Relaxed structures: Fm-3m Pd(111) on R-3m Sr3P2O8(0001)

4 cells of Pd(111) on 1 of Sr3P2O8(0001), with [01-1] along [1-210]; the film is strained by −2.7% and −2.7% in the plane and +2.9% along its normal. The learned potential PET-MAD placed the film on the substrate, for up to three pairs of terminations. DFT then relaxed up to 6 Å on each side of the interface, with the rest of the substrate held and the rest of the film rigid, and the same atoms of each slab alone.

The interface (O24P6Pd24Sr9), relaxed in r2SCAN+rVV10:
63
Lattice="5.3633 0 0 -2.6816 4.6447 0 0 0 46.08" pbc="T T F"
Sr -2.68 4.644 7.051
O 2.671 0.104 7.413
O 1.434 2.281 7.422
O 3.938 2.265 7.425
P 2.681 1.547 7.957
Sr 0.002 3.102 9.363
O 2.68 4.639 9.358
O 2.679 1.536 9.498
P 2.681 4.644 10.891
O 0.002 1.458 11.398
O -1.422 3.913 11.402
O 1.417 3.918 11.402
Sr 2.682 1.548 11.925
Sr 0 3.096 13.477
O 1.258 0.726 14.017
O 4.105 0.726 14.017
O 2.682 3.192 14.017
P 0 0 14.543
O 0 3.096 15.911
Sr 2.682 1.548 15.991
O 0 0 16.072
P 0 3.096 17.44
O -1.258 2.37 17.966
O 1.258 2.37 17.966
O 0 4.549 17.966
Sr 0 0 18.505
Sr 2.682 1.548 20.058
O 0.001 1.639 20.518
O -1.264 3.827 20.607
O 1.266 3.827 20.604
P 0.001 3.08 21.079
O 2.687 1.401 22.537
Sr 0 0.125 22.622
O 0.003 2.974 22.605
P 2.684 1.564 24.071
O 2.683 3.047 24.479
O 1.427 0.876 24.656
O 3.939 0.876 24.661
Sr 0.002 3.142 24.919
Pd 4.03 0.848 27.44
Pd 1.346 0.849 27.45
Pd 2.686 3.175 27.489
Pd 0.002 3.175 27.718
Pd 2.666 1.628 29.803
Pd -0.016 1.61 29.866
Pd -1.369 3.961 29.877
Pd 1.341 3.963 29.875
Pd -0.028 0.089 32.177
Pd 2.653 0.092 32.159
Pd -1.372 2.409 32.157
Pd 1.315 2.409 32.156
Pd 1.29 0.876 34.469
Pd 3.972 0.876 34.469
Pd -0.05 3.198 34.469
Pd 2.631 3.198 34.469
Pd -0.047 1.649 36.76
Pd 2.635 1.649 36.76
Pd -1.387 3.971 36.76
Pd 1.294 3.971 36.76
Pd -0.048 0.103 39.078
Pd 2.634 0.103 39.078
Pd -1.389 2.426 39.078
Pd 1.293 2.426 39.078

The strained slab of Fm-3m Pd(111) alone (Pd24), relaxed in r2SCAN+rVV10:
24
Lattice="5.3633 0 0 -2.6816 4.6447 0 0 0 25.6" pbc="T T F"
Pd 1.357 0.843 7.019
Pd 4.038 0.843 7.019
Pd 0.016 3.166 7.02
Pd 2.698 3.166 7.019
Pd 0.004 1.622 9.335
Pd 2.685 1.622 9.334
Pd -1.338 3.944 9.335
Pd 1.344 3.944 9.335
Pd -0.003 0.077 11.639
Pd 2.678 0.077 11.639
Pd -1.344 2.4 11.638
Pd 1.337 2.4 11.638
Pd 1.329 0.859 13.942
Pd 4.01 0.859 13.942
Pd -0.012 3.181 13.942
Pd 2.669 3.181 13.942
Pd -0.008 1.632 16.233
Pd 2.673 1.632 16.233
Pd -1.349 3.954 16.233
Pd 1.333 3.954 16.233
Pd -0.01 0.086 18.551
Pd 2.672 0.086 18.551
Pd -1.351 2.409 18.551
Pd 1.331 2.409 18.551
